Relaxed structures: P4/nmm SrHCl(001) on R-3m Sr3V2O8(0001)

5 cells of SrHCl(001) on 3 of Sr3V2O8(0001), with [110] along [1-210]; the film is strained by +0.4% and −3.4% in the plane and +1.9% along its normal. The learned potential PET-MAD placed the film on the substrate, for up to three pairs of terminations. DFT then relaxed up to 6 Å on each side of the interface, with the rest of the substrate held and the rest of the film rigid, and the same atoms of each slab alone.

The interface (30 Cl, 30 H, 72 O, 57 Sr and 18 V atoms), relaxed in r2SCAN+rVV10:
207
Lattice="5.5787 0 0 -2.7894 14.4939 0 0 0 53.76" pbc="T T F"
Sr 5.482 0.011 6.762
Sr 2.693 4.842 6.762
Sr -0.097 9.674 6.762
O 2.416 0.122 7.004
O -0.373 4.954 7.004
O 2.416 9.785 7.004
O 4.235 2.178 7.192
O 1.446 7.01 7.192
O -1.344 11.841 7.192
O 1.511 2.726 7.392
O -1.278 7.558 7.392
O 1.511 12.389 7.392
V 2.739 1.606 7.775
V -0.05 6.438 7.775
V 2.739 11.269 7.775
O 2.981 4.674 9.042
O 0.192 9.505 9.042
O -2.598 14.337 9.042
Sr -0.165 3.414 9.18
Sr 2.624 8.245 9.18
Sr -0.165 13.076 9.18
O 2.885 1.289 9.448
O 0.095 6.12 9.448
O 2.885 10.952 9.448
V 5.573 0.002 10.72
V 2.784 4.833 10.72
V -0.006 9.664 10.72
O -0.07 1.635 11.215
O 2.719 6.466 11.215
O -0.07 11.297 11.215
O 1.397 3.991 11.252
O -1.392 8.823 11.252
O 1.397 13.654 11.252
O 4.156 4.078 11.387
O 1.367 8.909 11.387
O -1.423 13.741 11.387
Sr 2.789 1.61 11.86
Sr 0 6.442 11.86
Sr 2.789 11.273 11.86
Sr 0 3.221 13.28
Sr 2.789 8.052 13.28
Sr 0 12.883 13.28
O 1.395 0.806 13.878
O 4.183 0.806 13.878
O 2.789 3.22 13.878
O 1.394 5.637 13.878
O 4.185 5.637 13.878
O 0 8.051 13.878
O -1.395 10.468 13.878
O 1.395 10.468 13.878
O 2.789 12.883 13.878
V 0 0 14.463
V 2.789 4.831 14.463
V 0 9.663 14.463
O 0 3.221 15.69
O 2.789 8.052 15.69
O 0 12.883 15.69
Sr 2.789 1.61 15.926
Sr 0 6.442 15.926
Sr 2.789 11.273 15.926
O 0 0 16.162
O 2.789 4.831 16.162
O 0 9.663 16.162
V 0 3.221 17.389
V 2.789 8.052 17.389
V 0 12.883 17.389
O 2.789 0.001 17.974
O 1.395 2.415 17.974
O 4.183 2.415 17.974
O 0 4.832 17.974
O -1.394 7.247 17.974
O 1.394 7.247 17.974
O 2.789 9.664 17.974
O -1.395 12.078 17.974
O 1.395 12.078 17.974
Sr 0 0 18.572
Sr 2.789 4.831 18.572
Sr 0 9.663 18.572
Sr 2.789 1.61 19.992
Sr 0 6.442 19.992
Sr 2.789 11.273 19.992
O 4.307 4.043 20.441
O -1.48 8.827 20.447
O 1.266 13.773 20.457
O 1.522 3.944 20.605
O 2.751 6.385 20.631
O 1.317 8.764 20.58
O 0.113 11.25 20.609
O -1.52 13.562 20.617
O 0.077 1.594 20.684
V 0.063 3.24 21.131
V 2.754 8.022 21.118
V -0.032 12.881 21.114
O -0.194 6.71 22.411
O 3.259 11.096 22.403
O 3.079 1.676 22.5
Sr 3.064 4.652 22.643
Sr -0.22 9.482 22.59
Sr 2.437 14.47 22.717
O -0.112 3.519 22.797
O 2.88 8.159 22.805
O 0.197 13.046 22.78
V 2.77 11.156 24.038
V 0.114 6.477 24.072
V 2.675 1.572 24.174
O 1.16 10.669 24.267
O 1.012 1.252 24.423
O 1.518 5.577 24.387
O 2.943 12.762 24.587
O 2.98 3.113 24.847
O 4.359 5.686 24.822
O 0.319 7.984 24.826
O 3.64 0.394 24.941
O -1.732 10.201 24.985
Sr -0.115 12.613 25.031
Sr 0.063 3.422 25.098
Sr 2.873 7.832 25.066
Cl 1.271 5.075 27.721
Cl 1.239 10.945 27.684
Cl -1.408 13.789 27.709
Cl 4.226 2.271 27.779
Cl 3.996 7.971 27.847
Sr 4.077 5.095 28.844
Sr -1.526 10.909 28.758
Sr 1.357 13.831 28.784
Sr 1.374 2.199 28.873
Sr 1.228 8.01 28.891
H -0.137 9.473 30.249
H 2.659 9.471 30.244
H -0.088 12.36 30.227
H 2.703 12.36 30.226
H -0.049 0.751 30.252
H 2.748 0.752 30.251
H -0.065 3.66 30.279
H 2.715 3.658 30.277
H 2.659 6.55 30.269
H -0.121 6.551 30.275
Sr 4.115 2.204 31.682
Sr 1.299 5.104 31.696
Sr -1.51 8.016 31.682
Sr 1.291 10.926 31.657
Sr -1.471 13.79 31.662
Cl 1.303 2.21 32.732
Cl 4.092 5.109 32.732
Cl 1.303 8.008 32.732
Cl -1.487 10.907 32.732
Cl 1.303 13.806 32.732
Cl 4.093 2.211 34.81
Cl 1.303 5.11 34.81
Cl -1.486 8.009 34.81
Cl 1.303 10.907 34.81
Cl -1.486 13.806 34.81
Sr 1.302 2.21 35.876
Sr 4.092 5.109 35.876
Sr 1.302 8.008 35.876
Sr -1.487 10.907 35.876
Sr 1.302 13.805 35.876
H -0.094 0.762 37.31
H 2.697 0.76 37.31
H -0.093 3.659 37.31
H 2.695 3.66 37.31
H -0.094 6.559 37.31
H 2.697 6.557 37.31
H -0.093 9.456 37.31
H 2.695 9.458 37.31
H -0.094 12.357 37.31
H 2.697 12.355 37.31
Sr 4.091 2.211 38.744
Sr 1.302 5.11 38.744
Sr -1.488 8.008 38.744
Sr 1.302 10.907 38.744
Sr -1.488 13.806 38.744
Cl 1.303 2.21 39.809
Cl 4.092 5.109 39.809
Cl 1.303 8.008 39.809
Cl -1.487 10.907 39.809
Cl 1.303 13.806 39.809
Cl 4.093 2.211 41.887
Cl 1.303 5.11 41.887
Cl -1.486 8.009 41.887
Cl 1.303 10.907 41.887
Cl -1.486 13.806 41.887
Sr 1.299 2.211 42.97
Sr 4.088 5.11 42.97
Sr 1.299 8.009 42.97
Sr -1.491 10.908 42.97
Sr 1.299 13.806 42.97
H -0.093 0.765 44.394
H 2.694 0.761 44.395
H -0.095 3.66 44.395
H 2.696 3.664 44.394
H -0.093 6.562 44.394
H 2.694 6.559 44.395
H -0.095 9.457 44.395
H 2.696 9.461 44.394
H -0.093 12.36 44.394
H 2.694 12.356 44.395
Sr 4.095 2.215 45.818
Sr 1.306 5.114 45.818
Sr -1.484 8.013 45.818
Sr 1.306 10.911 45.818
Sr -1.484 13.81 45.818
Cl 1.306 2.217 46.972
Cl 4.096 5.116 46.972
Cl 1.306 8.015 46.972
Cl -1.483 10.914 46.972
Cl 1.306 13.813 46.972

The strained slab of P4/nmm SrHCl(001) alone (30 Cl, 30 H and 30 Sr atoms), relaxed in r2SCAN+rVV10:
90
Lattice="5.5787 0 0 -2.7894 14.4939 0 0 0 33.6" pbc="T T F"
Cl 4.094 2.211 7.137
Cl 1.304 5.11 7.137
Cl -1.485 8.008 7.137
Cl 1.304 10.907 7.137
Cl -1.485 13.806 7.137
Sr 1.304 2.21 8.289
Sr 4.093 5.109 8.289
Sr 1.304 8.008 8.289
Sr -1.486 10.907 8.289
Sr 1.304 13.805 8.289
H -0.093 0.757 9.714
H 2.696 0.759 9.714
H -0.094 3.658 9.714
H 2.696 3.656 9.714
H -0.093 6.555 9.714
H 2.696 6.556 9.714
H -0.094 9.455 9.714
H 2.696 9.454 9.714
H -0.093 12.353 9.714
H 2.696 12.354 9.714
Sr 4.093 2.208 11.14
Sr 1.304 5.107 11.14
Sr -1.486 8.005 11.14
Sr 1.304 10.904 11.14
Sr -1.486 13.803 11.14
Cl 1.304 2.206 12.224
Cl 4.093 5.105 12.224
Cl 1.304 8.004 12.224
Cl -1.486 10.902 12.224
Cl 1.304 13.801 12.224
Cl 4.094 2.207 14.301
Cl 1.305 5.106 14.301
Cl -1.485 8.004 14.301
Cl 1.304 10.903 14.301
Cl -1.485 13.802 14.301
Sr 1.304 2.206 15.368
Sr 4.093 5.105 15.368
Sr 1.304 8.004 15.368
Sr -1.486 10.902 15.368
Sr 1.304 13.801 15.368
H -0.093 0.757 16.802
H 2.698 0.756 16.801
H -0.091 3.654 16.801
H 2.696 3.656 16.802
H -0.093 6.555 16.802
H 2.698 6.553 16.801
H -0.091 9.452 16.801
H 2.696 9.454 16.802
H -0.093 12.353 16.802
H 2.698 12.351 16.801
Sr 4.092 2.207 18.235
Sr 1.303 5.106 18.235
Sr -1.487 8.004 18.235
Sr 1.303 10.903 18.235
Sr -1.487 13.802 18.235
Cl 1.304 2.206 19.301
Cl 4.093 5.105 19.301
Cl 1.304 8.004 19.301
Cl -1.486 10.902 19.301
Cl 1.304 13.801 19.301
Cl 4.094 2.207 21.378
Cl 1.305 5.106 21.378
Cl -1.485 8.004 21.378
Cl 1.304 10.903 21.378
Cl -1.485 13.802 21.378
Sr 1.3 2.207 22.462
Sr 4.089 5.106 22.462
Sr 1.3 8.005 22.462
Sr -1.489 10.903 22.462
Sr 1.3 13.802 22.462
H -0.092 0.761 23.886
H 2.695 0.757 23.886
H -0.094 3.656 23.886
H 2.698 3.659 23.886
H -0.092 6.558 23.886
H 2.695 6.554 23.886
H -0.094 9.453 23.886
H 2.698 9.457 23.886
H -0.092 12.356 23.886
H 2.695 12.352 23.886
Sr 4.096 2.211 25.309
Sr 1.307 5.11 25.309
Sr -1.483 8.008 25.309
Sr 1.307 10.907 25.309
Sr -1.482 13.806 25.309
Cl 1.308 2.213 26.463
Cl 4.097 5.112 26.463
Cl 1.308 8.011 26.463
Cl -1.482 10.91 26.463
Cl 1.308 13.808 26.463
